Relaxed structures: Fm-3m TiN(100) on Pm-3m AuZn(110)

3 cells of TiN(100) on 2 of AuZn(110), with [011] along [001]; the film is strained by +4.9% and −1.1% in the plane and −0.6% along its normal. The learned potential PET-MAD placed the film on the substrate, for up to three pairs of terminations. DFT then relaxed up to 6 Å on each side of the interface, with the rest of the substrate held and the rest of the film rigid, and the same atoms of each slab alone.

The interface (12 Au, 18 N, 18 Ti and 12 Zn atoms), relaxed in r2SCAN+rVV10:
60
Lattice="3.1399 0 0 0 8.8809 0 0 0 38.4" pbc="T T F"
Zn 1.567 4.438 7.07
Zn 1.567 8.879 7.07
Au 3.136 2.216 7.159
Au 3.136 6.657 7.159
Zn 1.567 2.22 9.341
Zn 1.567 6.661 9.341
Au 3.139 4.438 9.376
Au 3.139 8.879 9.376
Zn 1.57 0 11.559
Au 0 2.22 11.559
Zn 1.57 4.44 11.559
Au 0 6.661 11.559
Au 0.003 0.05 13.72
Au 0.003 4.432 13.717
Zn 1.572 6.68 13.765
Zn 1.572 2.239 13.851
Zn 1.575 4.324 15.919
Zn 1.575 8.774 15.911
Au 0.004 6.55 15.974
Au 0.004 2.109 16.109
Au 0.008 4.317 18.113
Au 0.008 8.77 18.104
Zn 1.576 6.544 18.201
Zn 1.579 2.101 18.535
N 1.584 2.088 20.765
Ti 0.017 0.557 20.857
Ti 0.013 3.617 20.859
N 1.585 5.049 20.905
Ti 0.014 6.526 20.887
N 1.585 8.005 20.902
N 0.015 0.605 22.892
Ti 1.585 2.087 22.912
N 0.015 3.569 22.893
Ti 1.584 5.024 22.941
N 0.015 6.527 22.911
Ti 1.585 8.03 22.94
Ti 0.016 0.601 25.009
N 1.585 2.087 25.019
Ti 0.015 3.573 25.01
N 1.585 5.046 25.042
Ti 0.016 6.528 25.019
N 1.586 8.008 25.041
N 0.018 0.606 27.093
Ti 1.584 2.087 27.116
N 0.018 3.567 27.093
Ti 1.584 5.047 27.116
N 0.018 6.527 27.093
Ti 1.584 8.008 27.116
Ti 0.016 0.606 29.187
N 1.588 2.086 29.206
Ti 0.016 3.566 29.187
N 1.588 5.046 29.206
Ti 0.016 6.526 29.187
N 1.588 8.007 29.206
Ti 1.588 2.085 31.168
Ti 1.588 5.045 31.168
Ti 1.588 8.006 31.168
N 0.02 0.607 31.328
N 0.02 3.567 31.328
N 0.02 6.527 31.328

The strained slab of Fm-3m TiN(100) alone (18 N and 18 Ti atoms), relaxed in r2SCAN+rVV10:
36
Lattice="3.1399 0 0 0 8.8809 0 0 0 24" pbc="T T F"
N 1.592 2.086 6.745
N 1.592 5.046 6.745
N 1.592 8.007 6.746
Ti 0.021 0.606 6.898
Ti 0.023 3.566 6.898
Ti 0.021 6.526 6.898
N 0.022 0.606 8.852
Ti 1.592 2.085 8.906
N 0.022 3.566 8.852
Ti 1.592 5.047 8.906
N 0.022 6.527 8.852
Ti 1.592 8.007 8.906
Ti 0.022 3.567 10.95
Ti 0.023 0.606 10.95
N 1.592 2.086 10.985
N 1.592 5.046 10.985
Ti 0.022 6.526 10.95
N 1.592 8.007 10.985
N 0.024 0.606 13.037
N 0.024 3.566 13.037
N 0.024 6.526 13.037
Ti 1.591 2.087 13.06
Ti 1.591 5.047 13.06
Ti 1.591 8.007 13.06
Ti 0.022 0.605 15.13
N 1.594 2.086 15.149
Ti 0.022 3.565 15.13
N 1.594 5.046 15.149
Ti 0.022 6.526 15.13
N 1.594 8.006 15.149
Ti 1.594 2.085 17.111
Ti 1.594 5.045 17.111
Ti 1.594 8.005 17.111
N 0.027 0.606 17.272
N 0.027 3.567 17.272
N 0.027 6.527 17.272
